Relaxed structures from a DFT study of a free-standing (110) film of 5 cation layers cut from cubic (Fm-3m) ZrO2; bare

They can include metastable forms, forms that only their symmetry keeps from distorting, and reference structures, such as a clean host or a free molecule. Many lattices were held, and may come from another functional. Learned potentials proposed many of the starting structures, and made any amorphous part.

A film (20 O and 10 Zr atoms), relaxed in r2SCAN+rVV10:
30
Lattice="5.0797 0 0 0 7.1838 0 0 0 22.5" pbc="T T F"
O 0.795 5.349 6.994
O 3.637 1.473 7.334
O 0.981 1.862 7.64
Zr 5.049 3.738 7.749
O 3.609 5.402 7.841
Zr 4.928 7.107 7.772
Zr 2.48 1.761 8.992
O 1.269 3.846 9.346
O 1.28 6.944 9.296
O 3.818 3.336 9.451
O 3.834 0.2 9.581
Zr 2.733 5.383 9.631
O 4.319 5.344 10.892
O 1.635 1.756 10.982
Zr 0.206 3.579 11.249
Zr 0.216 7.172 11.249
O 1.636 5.404 11.516
O 4.318 1.815 11.606
Zr 2.733 1.776 12.869
O 3.834 6.96 12.918
O 3.818 3.824 13.047
O 1.28 0.216 13.202
O 1.268 3.313 13.153
Zr 2.482 5.399 13.506
Zr 4.929 0.055 14.727
O 3.608 1.758 14.658
Zr 5.049 3.426 14.75
O 0.984 5.299 14.858
O 3.64 5.686 15.164
O 0.794 1.813 15.506

A film (20 O and 10 Zr atoms), relaxed in r2SCAN+rVV10 with its symmetry held:
30
Lattice="5.0797 0 0 0 7.1838 0 0 0 21.2" pbc="T T F"
O 1.225 1.796 6.989
O 3.855 1.796 6.989
O 1.225 5.388 6.989
O 3.855 5.388 6.989
Zr 0 0 7.216
Zr 0 3.592 7.216
Zr 2.54 1.796 8.665
Zr 2.54 5.388 8.665
O 1.276 0 8.804
O 3.804 0 8.804
O 1.276 3.592 8.804
O 3.804 3.592 8.804
Zr 0 0 10.6
O 1.265 1.796 10.6
O 3.815 1.796 10.6
Zr 0 3.592 10.6
O 1.265 5.388 10.6
O 3.815 5.388 10.6
O 1.276 0 12.396
O 3.804 0 12.396
O 1.276 3.592 12.396
O 3.804 3.592 12.396
Zr 2.54 1.796 12.535
Zr 2.54 5.388 12.535
Zr 0 0 13.984
Zr 0 3.592 13.984
O 1.225 1.796 14.211
O 3.855 1.796 14.211
O 1.225 5.388 14.211
O 3.855 5.388 14.211
